Relaxed structures from a DFT study of As on Ge's site at the 30° Shockley partial in Ge (Fd-3m)

They can include metastable forms and reference structures, such as a clean host or a free molecule. Learned potentials proposed many of the starting structures, and made any amorphous part.

The defect in the dipole's cell (AsGe575, net moment 0.4 μB), relaxed in r2SCAN:
576
Lattice="21.4749 -19.7064 0.976 20.3655 19.7064 -0.8394 0 0 16.0607" pbc="T T T"
Ge 12.515 9.421 -0.337
Ge 28.772 10.248 -0.281
Ge 17.224 6.144 -0.162
Ge 26.488 6.968 -0.2
Ge 26.47 9.416 -0.201
Ge 14.854 10.235 -0.213
Ge 14.882 12.705 -0.189
Ge 21.945 2.859 -0.051
Ge 17.28 3.686 -0.093
Ge 24.248 3.687 -0.081
Ge 24.185 6.14 -0.138
Ge 19.545 6.959 -0.135
Ge 19.526 9.417 -0.149
Ge 21.845 10.235 -0.146
Ge 21.853 12.693 -0.115
Ge 17.221 13.516 -0.123
Ge 24.168 13.514 -0.144
Ge 24.206 15.97 -0.074
Ge 17.284 15.977 -0.041
Ge 19.623 16.808 -0.018
Ge 19.745 -0.417 0.086
Ge 15.2 0.405 0.074
Ge 22.044 0.404 0.062
Ge 12.935 -0.43 0.158
Ge 12.971 -2.9 0.288
Ge 26.888 -2.869 0.262
Ge 29.329 -6.95 0.424
Ge 10.748 -6.3 0.459
Ge 31.665 -6.094 0.529
Ge 10.742 -3.894 0.459
Ge 31.669 -3.598 0.46
Ge 8.413 -7.025 0.585
Ge 6.142 -2.897 0.703
Ge 34.038 -2.837 0.889
Ge 6.202 -0.412 0.878
Ge 3.946 0.426 0.977
Ge 41.296 -0.427 1.111
Ge 39.012 0.416 1.172
Ge 4.231 2.885 1.199
Ge 34.274 -0.384 1.349
Ge 6.599 3.686 1.277
Ge 6.647 6.153 1.367
Ge 34.581 3.781 1.503
Ge 34.592 6.217 1.529
Ge 8.996 6.939 1.58
Ge 11.347 10.267 1.643
Ge 32.279 2.966 1.678
Ge 13.712 6.135 1.748
Ge 29.949 7.005 1.656
Ge 29.948 9.451 1.7
Ge 9.599 -0.653 1.794
Ge 11.435 2.809 1.754
Ge 13.754 3.669 1.835
Ge 27.71 3.716 1.836
Ge 27.656 6.166 1.801
Ge 16.04 6.958 1.829
Ge 16.03 9.422 1.808
Ge 25.311 10.23 1.816
Ge 25.314 12.679 1.843
Ge 18.459 2.862 1.939
Ge 25.418 2.861 1.93
Ge 20.771 3.681 1.943
Ge 20.711 6.136 1.883
Ge 23.023 6.957 1.87
Ge 23.001 9.411 1.858
Ge 18.358 10.237 1.856
Ge 18.376 12.698 1.887
Ge 20.702 13.517 1.903
Ge 30.084 -0.408 2
Ge 25.552 0.407 2.012
Ge 20.755 15.976 1.981
Ge 23.076 16.806 1.959
Ge 16.286 -0.419 2.135
Ge 23.251 -0.419 2.059
Ge 11.749 0.383 2.138
Ge 18.586 0.408 2.092
Ge 18.767 -16.818 2.19
Ge 21.088 -15.986 2.17
Ge 21.14 -13.527 2.247
Ge 21.068 -3.69 2.208
Ge 16.422 -2.875 2.225
Ge 23.38 -2.873 2.211
Ge 16.535 -12.682 2.306
Ge 23.466 -12.708 2.264
Ge 16.528 -10.233 2.331
Ge 23.481 -10.247 2.295
Ge 18.84 -9.417 2.293
Ge 25.81 -9.434 2.343
Ge 18.815 -6.963 2.279
Ge 25.799 -6.97 2.322
Ge 14.175 -6.163 2.348
Ge 21.128 -6.146 2.268
Ge 14.129 -3.71 2.293
Ge 28.082 -3.683 2.314
Ge 28.127 -6.149 2.404
Ge 9.582 -3.009 2.433
Ge 30.403 -2.831 2.397
Ge 32.234 0.62 2.362
Ge 30.493 -10.281 2.509
Ge 11.898 -9.455 2.453
Ge 11.883 -7.017 2.479
Ge 32.844 -6.953 2.573
Ge 7.255 -6.218 2.61
Ge 7.278 -3.779 2.655
Ge 35.192 -6.164 2.784
Ge 7.575 0.374 2.801
Ge 35.242 -3.696 2.876
Ge 37.611 -2.898 2.953
Ge 2.831 -0.428 2.978
Ge 0.547 0.416 3.039
Ge 37.9 -0.44 3.173
Ge 35.644 0.399 3.274
Ge 7.799 2.824 3.265
Ge 35.711 2.882 3.448
Ge 10.175 6.078 3.623
Ge 33.453 7.012 3.566
Ge 10.17 3.582 3.688
As 31.098 3.879 3.683
Ge 31.1 6.327 3.69
Ge 12.51 6.937 3.728
Ge 12.516 9.421 3.68
Ge 28.786 10.24 3.732
Ge 26.497 6.975 3.819
Ge 26.475 9.424 3.813
Ge 14.852 10.24 3.804
Ge 14.874 12.713 3.832
Ge 14.95 2.854 3.887
Ge 28.824 2.874 3.859
Ge 17.272 3.679 3.925
Ge 24.251 3.685 3.931
Ge 17.217 6.139 3.854
Ge 24.194 6.14 3.875
Ge 19.539 6.956 3.882
Ge 19.524 9.415 3.865
Ge 21.844 10.236 3.869
Ge 21.86 12.694 3.898
Ge 17.214 13.517 3.899
Ge 24.178 13.515 3.869
Ge 24.227 15.974 3.935
Ge 28.919 0.397 3.994
Ge 21.949 2.86 3.959
Ge 17.271 15.979 3.986
Ge 19.608 16.807 4.005
Ge 19.794 -0.415 4.088
Ge 26.636 -0.41 4.076
Ge 15.074 0.402 4.123
Ge 22.092 0.406 4.064
Ge 22.218 -16.819 4.169
Ge 17.645 -15.977 4.225
Ge 24.558 -15.989 4.192
Ge 17.593 -3.696 4.232
Ge 24.56 -3.693 4.243
Ge 19.896 -2.871 4.204
Ge 12.766 -0.456 4.236
Ge 17.676 -13.52 4.294
Ge 24.619 -13.528 4.274
Ge 19.991 -12.699 4.266
Ge 26.959 -12.717 4.341
Ge 19.996 -10.241 4.296
Ge 22.316 -9.425 4.3
Ge 15.345 -6.972 4.342
Ge 22.295 -6.966 4.285
Ge 24.617 -6.153 4.314
Ge 17.651 -6.15 4.288
Ge 12.972 -2.902 4.311
Ge 26.878 -2.862 4.283
Ge 13.064 -10.258 4.431
Ge 26.986 -10.247 4.365
Ge 15.369 -9.424 4.35
Ge 29.335 -6.951 4.438
Ge 29.325 -9.435 4.489
Ge 10.7 -6.17 4.484
Ge 31.674 -6.099 4.541
Ge 10.684 -3.708 4.492
Ge 31.69 -3.605 4.471
Ge 8.408 -7.019 4.6
Ge 6.185 -2.926 4.708
Ge 6.4 -0.46 4.824
Ge 34.076 -2.857 4.885
Ge 4.098 0.406 4.941
Ge 32.306 0.619 4.919
Ge 41.229 -0.427 5.172
Ge 38.943 0.414 5.246
Ge 4.253 2.876 5.203
Ge 34.459 -0.42 5.258
Ge 6.614 3.677 5.272
Ge 6.657 6.147 5.372
Ge 34.596 3.791 5.465
Ge 32.309 2.967 5.619
Ge 34.601 6.224 5.558
Ge 9.002 6.937 5.59
Ge 29.947 9.454 5.729
Ge 11.346 10.269 5.659
Ge 11.403 2.792 5.784
Ge 13.701 6.123 5.768
Ge 27.65 6.167 5.825
Ge 16.032 6.95 5.845
Ge 29.945 7.011 5.752
Ge 16.027 9.416 5.821
Ge 25.31 10.227 5.834
Ge 30.263 -0.379 5.931
Ge 25.411 2.863 5.944
Ge 13.736 3.652 5.856
Ge 27.703 3.717 5.886
Ge 20.713 6.138 5.894
Ge 23.025 6.956 5.882
Ge 23 9.41 5.871
Ge 18.358 10.231 5.87
Ge 18.381 12.693 5.899
Ge 25.308 12.675 5.864
Ge 20.707 13.516 5.915
Ge 18.464 2.863 5.95
Ge 20.774 3.682 5.955
Ge 20.763 15.975 5.988
Ge 23.088 16.808 5.965
Ge 16.324 -0.421 6.1
Ge 23.222 -0.42 6.107
Ge 18.614 0.409 6.073
Ge 25.514 0.409 6.084
Ge 18.755 -16.82 6.218
Ge 21.08 -15.985 6.194
Ge 21.064 -3.691 6.225
Ge 16.427 -2.877 6.232
Ge 23.375 -2.874 6.23
Ge 21.135 -13.525 6.267
Ge 16.542 -12.677 6.317
Ge 23.461 -12.703 6.283
Ge 16.529 -10.229 6.348
Ge 23.482 -10.241 6.311
Ge 18.841 -9.416 6.31
Ge 18.812 -6.962 6.299
Ge 25.807 -6.961 6.337
Ge 21.125 -6.147 6.287
Ge 14.136 -3.713 6.314
Ge 28.102 -3.664 6.326
Ge 11.575 0.358 6.262
Ge 11.899 -9.459 6.445
Ge 25.813 -9.427 6.361
Ge 11.887 -7.023 6.442
Ge 14.18 -6.167 6.356
Ge 28.139 -6.136 6.414
Ge 30.438 -2.814 6.401
Ge 30.494 -10.283 6.524
Ge 32.838 -6.952 6.594
Ge 7.247 -6.223 6.632
Ge 9.549 -2.998 6.583
Ge 7.255 -3.787 6.704
Ge 35.183 -6.16 6.81
Ge 35.228 -3.689 6.911
Ge 2.899 -0.425 6.935
Ge 7.389 0.412 6.926
Ge 37.588 -2.889 6.98
Ge 0.613 0.416 7.008
Ge 37.746 -0.419 7.239
Ge 9.528 -0.646 7.259
Ge 7.763 2.846 7.3
Ge 35.444 0.448 7.364
Ge 35.646 2.914 7.474
Ge 10.166 6.083 7.643
Ge 33.438 7.022 7.586
Ge 10.152 3.589 7.711
Ge 31.139 3.716 7.697
Ge 31.146 6.175 7.706
Ge 12.505 6.937 7.745
Ge 12.515 9.421 7.694
Ge 28.772 10.249 7.746
Ge 26.488 6.967 7.843
Ge 26.471 9.416 7.83
Ge 14.854 10.235 7.817
Ge 14.882 12.705 7.841
Ge 14.965 2.853 7.898
Ge 28.862 2.887 7.88
Ge 17.28 3.686 7.938
Ge 24.247 3.687 7.948
Ge 17.224 6.144 7.868
Ge 24.185 6.14 7.892
Ge 19.545 6.959 7.896
Ge 19.526 9.417 7.882
Ge 21.845 10.235 7.885
Ge 21.853 12.693 7.915
Ge 17.221 13.516 7.907
Ge 24.168 13.514 7.887
Ge 29.069 0.442 7.951
Ge 21.944 2.859 7.975
Ge 17.284 15.977 7.991
Ge 24.206 15.971 7.956
Ge 19.623 16.808 8.012
Ge 19.745 -0.417 8.116
Ge 26.762 -0.416 8.06
Ge 15.2 0.405 8.104
Ge 22.044 0.404 8.093
Ge 22.234 -16.819 8.178
Ge 17.608 -15.981 8.24
Ge 24.571 -15.991 8.197
Ge 17.586 -3.692 8.25
Ge 19.889 -2.871 8.221
Ge 12.935 -0.43 8.188
Ge 17.664 -13.523 8.314
Ge 24.626 -13.529 8.282
Ge 19.983 -12.703 8.284
Ge 19.995 -10.244 8.312
Ge 22.315 -9.425 8.316
Ge 22.299 -6.966 8.3
Ge 24.622 -6.15 8.327
Ge 17.642 -6.147 8.306
Ge 24.565 -3.69 8.256
Ge 12.971 -2.9 8.319
Ge 26.888 -2.868 8.295
Ge 26.966 -12.724 8.35
Ge 26.987 -10.252 8.378
Ge 13.054 -10.238 8.449
Ge 15.365 -9.424 8.368
Ge 15.336 -6.974 8.361
Ge 29.324 -9.435 8.503
Ge 29.329 -6.95 8.455
Ge 10.748 -6.3 8.49
Ge 10.741 -3.894 8.489
Ge 31.673 -3.598 8.497
Ge 8.413 -7.025 8.61
Ge 31.665 -6.094 8.561
Ge 6.142 -2.896 8.733
Ge 34.042 -2.839 8.92
Ge 6.202 -0.412 8.908
Ge 3.945 0.427 9.007
Ge 41.295 -0.426 9.141
Ge 39.01 0.416 9.203
Ge 4.23 2.885 9.23
Ge 6.599 3.686 9.308
Ge 34.266 -0.39 9.383
Ge 6.647 6.153 9.398
Ge 34.563 3.774 9.527
Ge 34.589 6.211 9.573
Ge 8.996 6.939 9.61
Ge 32.263 2.995 9.744
Ge 29.954 7.017 9.707
Ge 29.945 9.455 9.725
Ge 11.347 10.267 9.673
Ge 9.599 -0.653 9.825
Ge 11.436 2.809 9.784
Ge 13.712 6.135 9.778
Ge 27.665 6.158 9.834
Ge 16.03 9.423 9.839
Ge 25.312 10.23 9.848
Ge 13.755 3.669 9.866
Ge 27.704 3.705 9.893
Ge 20.712 6.137 9.913
Ge 16.04 6.959 9.86
Ge 23.024 6.956 9.902
Ge 23.002 9.41 9.888
Ge 18.359 10.237 9.887
Ge 18.376 12.698 9.918
Ge 25.314 12.679 9.873
Ge 20.702 13.518 9.934
Ge 30.091 -0.399 10.045
Ge 25.55 0.408 10.047
Ge 18.46 2.862 9.968
Ge 25.415 2.864 9.956
Ge 20.772 3.681 9.972
Ge 20.754 15.976 10.011
Ge 23.076 16.807 9.989
Ge 23.25 -0.419 10.089
Ge 18.587 0.408 10.122
Ge 18.758 -16.817 10.219
Ge 21.082 -15.986 10.198
Ge 21.067 -3.69 10.238
Ge 23.379 -2.873 10.242
Ge 16.287 -0.419 10.165
Ge 11.749 0.383 10.169
Ge 21.139 -13.528 10.278
Ge 16.529 -12.683 10.338
Ge 23.465 -12.709 10.294
Ge 23.481 -10.248 10.325
Ge 18.839 -9.417 10.323
Ge 18.814 -6.963 10.31
Ge 21.127 -6.146 10.299
Ge 14.129 -3.709 10.323
Ge 28.084 -3.683 10.346
Ge 16.422 -2.875 10.256
Ge 16.528 -10.234 10.364
Ge 25.81 -9.434 10.374
Ge 25.798 -6.97 10.353
Ge 14.175 -6.162 10.378
Ge 28.127 -6.149 10.434
Ge 30.403 -2.825 10.429
Ge 32.241 0.638 10.385
Ge 30.493 -10.281 10.54
Ge 11.897 -9.455 10.488
Ge 11.883 -7.017 10.51
Ge 9.582 -3.009 10.464
Ge 32.844 -6.953 10.604
Ge 7.256 -6.22 10.639
Ge 7.279 -3.781 10.684
Ge 35.193 -6.166 10.815
Ge 7.575 0.374 10.832
Ge 35.243 -3.7 10.907
Ge 37.611 -2.898 10.984
Ge 2.83 -0.427 11.008
Ge 0.545 0.415 11.069
Ge 37.896 -0.44 11.204
Ge 35.64 0.399 11.304
Ge 7.799 2.823 11.296
Ge 35.699 2.883 11.478
Ge 33.43 7.018 11.597
Ge 10.17 3.582 11.719
Ge 31.094 3.885 11.719
Ge 10.175 6.078 11.653
Ge 31.096 6.292 11.721
Ge 12.516 9.421 11.71
Ge 12.51 6.937 11.758
Ge 26.501 6.972 11.849
Ge 26.477 9.422 11.843
Ge 14.852 10.24 11.835
Ge 28.787 10.24 11.763
Ge 14.951 2.854 11.918
Ge 28.868 2.887 11.892
Ge 17.217 6.139 11.885
Ge 24.197 6.139 11.905
Ge 19.54 6.956 11.912
Ge 19.525 9.415 11.896
Ge 21.845 10.235 11.899
Ge 14.874 12.713 11.863
Ge 21.86 12.694 11.928
Ge 17.214 13.518 11.93
Ge 24.179 13.515 11.899
Ge 28.901 0.417 12.022
Ge 21.949 2.86 11.99
Ge 17.274 3.679 11.956
Ge 24.25 3.684 11.961
Ge 17.271 15.979 12.016
Ge 24.227 15.973 11.966
Ge 19.607 16.807 12.035
Ge 19.794 -0.414 12.118
Ge 26.637 -0.419 12.106
Ge 22.092 0.407 12.095
Ge 22.214 -16.819 12.199
Ge 24.555 -15.989 12.222
Ge 19.897 -2.869 12.234
Ge 15.074 0.402 12.154
Ge 17.634 -15.979 12.255
Ge 17.673 -13.522 12.324
Ge 24.619 -13.528 12.305
Ge 19.988 -12.701 12.296
Ge 19.995 -10.243 12.327
Ge 22.314 -9.427 12.33
Ge 22.293 -6.969 12.316
Ge 24.615 -6.156 12.344
Ge 17.653 -6.147 12.319
Ge 17.595 -3.694 12.263
Ge 24.558 -3.698 12.273
Ge 12.972 -2.902 12.341
Ge 26.872 -2.867 12.312
Ge 12.767 -0.456 12.266
Ge 26.959 -12.717 12.371
Ge 26.985 -10.247 12.395
Ge 15.37 -9.418 12.381
Ge 15.347 -6.969 12.373
Ge 13.071 -10.259 12.462
Ge 29.325 -9.435 12.519
Ge 29.335 -6.952 12.468
Ge 10.7 -6.17 12.515
Ge 10.684 -3.708 12.522
Ge 31.689 -3.604 12.501
Ge 8.408 -7.02 12.63
Ge 31.673 -6.097 12.571
Ge 6.186 -2.929 12.738
Ge 34.077 -2.861 12.914
Ge 6.4 -0.462 12.854
Ge 4.098 0.406 12.971
Ge 32.312 0.632 12.952
Ge 41.228 -0.427 13.203
Ge 4.252 2.875 13.232
Ge 34.451 -0.427 13.283
Ge 38.942 0.414 13.276
Ge 6.613 3.677 13.302
Ge 6.657 6.147 13.402
Ge 34.587 3.782 13.505
Ge 32.297 2.985 13.624
Ge 34.597 6.218 13.575
Ge 9.002 6.937 13.62
Ge 11.346 10.269 13.689
Ge 11.404 2.791 13.815
Ge 13.701 6.123 13.798
Ge 29.948 7.022 13.761
Ge 29.944 9.458 13.765
Ge 30.263 -0.375 13.943
Ge 13.737 3.651 13.887
Ge 27.698 3.708 13.89
Ge 20.715 6.137 13.925
Ge 27.658 6.16 13.852
Ge 16.033 6.95 13.876
Ge 23.026 6.955 13.911
Ge 16.028 9.416 13.852
Ge 23.001 9.409 13.902
Ge 18.358 10.231 13.901
Ge 25.311 10.227 13.862
Ge 18.381 12.692 13.929
Ge 25.308 12.675 13.895
Ge 20.707 13.516 13.945
Ge 18.465 2.863 13.982
Ge 25.41 2.864 13.978
Ge 20.776 3.682 13.987
Ge 20.764 15.975 14.018
Ge 23.088 16.808 13.995
Ge 16.325 -0.421 14.13
Ge 23.222 -0.421 14.138
Ge 18.615 0.409 14.104
Ge 25.512 0.409 14.109
Ge 18.75 -16.819 14.247
Ge 21.076 -15.985 14.224
Ge 21.134 -13.526 14.297
Ge 16.535 -12.678 14.345
Ge 23.46 -12.703 14.313
Ge 23.481 -10.242 14.341
Ge 18.84 -9.416 14.34
Ge 18.812 -6.962 14.33
Ge 21.125 -6.147 14.317
Ge 14.136 -3.712 14.344
Ge 21.064 -3.691 14.256
Ge 16.427 -2.876 14.262
Ge 23.374 -2.874 14.26
Ge 11.576 0.358 14.292
Ge 16.53 -10.23 14.377
Ge 25.812 -9.428 14.391
Ge 25.806 -6.962 14.366
Ge 14.18 -6.165 14.386
Ge 28.138 -6.137 14.444
Ge 28.101 -3.666 14.353
Ge 30.434 -2.807 14.426
Ge 11.897 -9.459 14.471
Ge 11.888 -7.023 14.472
Ge 30.494 -10.283 14.554
Ge 32.838 -6.951 14.623
Ge 9.549 -2.998 14.614
Ge 7.249 -6.226 14.664
Ge 7.256 -3.789 14.735
Ge 35.183 -6.159 14.842
Ge 35.227 -3.688 14.941
Ge 37.588 -2.889 15.01
Ge 2.899 -0.425 14.965
Ge 0.614 0.416 15.039
Ge 7.389 0.411 14.957
Ge 9.528 -0.647 15.289
Ge 37.746 -0.419 15.27
Ge 7.762 2.845 15.329
Ge 35.444 0.448 15.383
Ge 35.653 2.913 15.499
Ge 33.437 7.021 15.604
Ge 10.151 3.589 15.741
Ge 31.138 3.716 15.706
Ge 10.166 6.083 15.673
Ge 31.145 6.174 15.716
Ge 12.505 6.937 15.775
Ge 14.965 2.853 15.929
Ge 28.862 2.886 15.889
Ge 29.069 0.44 15.966
Ge 26.762 -0.417 16.084
Ge 22.234 -16.819 16.207
Ge 24.571 -15.991 16.226
Ge 17.614 -15.98 16.278
Ge 17.664 -13.522 16.34
Ge 24.626 -13.529 16.312
Ge 19.983 -12.702 16.314
Ge 19.995 -10.243 16.342
Ge 22.316 -9.425 16.346
Ge 22.299 -6.966 16.33
Ge 17.642 -6.147 16.336
Ge 17.586 -3.691 16.28
Ge 24.565 -3.691 16.285
Ge 19.889 -2.871 16.251
Ge 26.966 -12.724 16.381
Ge 26.987 -10.252 16.408
Ge 15.365 -9.424 16.396
Ge 15.336 -6.974 16.391
Ge 24.622 -6.151 16.357
Ge 13.054 -10.239 16.475
Ge 29.324 -9.435 16.533
